Relaxed point defects in CdRh2S4 (Fd-3m)

Each is one defect in a periodic cell, named by the atoms that it adds and removes. Nearby atoms may have rearranged, and its site needn't be the most stable one. Unless it was free, the lattice is the bulk crystal's, which may come from another functional.

Rh in place of one Cd atom (Cd7Rh17S32, charge +1, atomic moments summing to 1.7 μB), relaxed in r2SCAN+rVV10:
56
Lattice="0 0 10.1634 0 -10.1634 0 10.1634 0 0" pbc="T T T"
Rh 5.048 -10.139 0.017
Rh 7.655 -7.65 0.026
Rh 0.032 -5.125 0.041
Rh 2.516 -2.516 0.006
S 7.427 -10 0.163
S 5.273 -7.792 0.169
S 2.382 -4.892 0.178
S 0.172 -2.744 0.155
Rh 1.248 -8.89 1.265
Cd 6.35 -3.809 1.263
S 5.267 -9.984 2.365
S 7.426 -7.791 2.375
S 0.177 -4.88 2.382
S 2.373 -2.727 2.357
Rh 7.647 -10.142 2.514
Rh 5.053 -7.634 2.516
Rh 2.523 -5.096 2.532
Rh 0.023 -2.505 2.495
S 2.645 -7.525 2.604
S 10.046 -0.085 2.591
S 4.883 -5.276 2.708
S 7.824 -2.337 2.697
Cd 8.873 -6.335 3.821
Cd 3.826 -1.281 3.82
S 4.878 -7.455 4.876
S 2.704 -5.269 4.89
S 10.014 -2.322 4.859
S 7.824 -0.152 4.876
Rh 0.027 -10.119 5.038
Rh 2.515 -7.627 5.061
Rh 5.076 -5.088 5.077
Rh 7.645 -2.525 5.068
S 2.377 -9.981 5.262
S 0.173 -7.78 5.281
S 7.447 -4.895 5.264
S 5.277 -2.723 5.261
Cd 6.349 -8.89 6.349
Cd 1.257 -3.808 6.35
S 0.175 -10.005 7.414
S 2.379 -7.802 7.427
S 5.279 -4.896 7.441
S 7.443 -2.73 7.435
Rh 2.519 -10.151 7.635
Rh 7.648 -5.099 7.633
Rh 5.074 -2.531 7.625
Rh 0.033 -7.665 7.656
S 7.832 -7.47 7.828
S 10.017 -5.3 7.838
S 2.705 -2.345 7.813
S 4.879 -0.164 7.82
Cd 3.828 -6.335 8.882
Cd 8.875 -1.281 8.88
S 7.827 -5.285 10.007
S 4.878 -2.337 9.992
S 10.052 -7.544 10.097
S 2.625 -0.079 10.097

Rh in place of one Cd atom (Cd7Rh17S32, charge +2, atomic moments summing to 0.9 μB), relaxed in r2SCAN+rVV10:
56
Lattice="0 0 10.1634 0 -10.1634 0 10.1634 0 0" pbc="T T T"
Rh 5.058 -10.148 0.01
Rh 7.657 -7.641 0.04
Rh 0.022 -5.108 0.041
Rh 2.53 -2.514 0.015
S 7.436 -9.992 0.166
S 5.278 -7.802 0.154
S 2.373 -4.886 0.163
S 0.182 -2.732 0.157
Rh 1.261 -8.881 1.278
Cd 6.352 -3.809 1.279
S 5.278 -10.005 2.357
S 7.409 -7.78 2.379
S 0.158 -4.863 2.378
S 2.384 -2.736 2.359
Rh 7.657 -10.119 2.517
Rh 5.032 -7.664 2.495
Rh 2.497 -5.113 2.511
Rh 0.044 -2.491 2.497
S 2.608 -7.542 2.618
S 10.077 -0.054 2.622
S 4.864 -5.297 2.69
S 7.839 -2.321 2.692
Cd 8.866 -6.325 3.834
Cd 3.836 -1.29 3.835
S 4.864 -7.471 4.861
S 2.689 -5.283 4.876
S 10.015 -2.32 4.863
S 7.821 -0.151 4.881
Rh 2.497 -7.647 5.048
Rh 0.022 -10.119 5.051
Rh 5.065 -5.103 5.06
Rh 7.646 -2.524 5.061
S 2.373 -9.995 5.272
S 0.158 -7.781 5.295
S 7.437 -4.894 5.262
S 5.278 -2.737 5.258
Cd 6.353 -8.88 6.351
Cd 1.263 -3.808 6.351
S 0.182 -10.002 7.427
S 2.384 -7.8 7.424
S 5.279 -4.899 7.424
S 7.442 -2.735 7.425
Rh 2.529 -10.144 7.643
Rh 7.646 -5.101 7.631
Rh 5.077 -2.535 7.621
Rh 0.044 -7.662 7.667
S 7.84 -7.469 7.839
S 10.015 -5.296 7.839
S 2.71 -2.341 7.818
S 4.89 -0.169 7.815
Cd 3.836 -6.323 8.87
Cd 8.866 -1.29 8.869
S 7.821 -5.278 10.006
S 4.89 -2.344 9.988
S 10.077 -7.537 10.106
S 2.62 -0.057 10.102
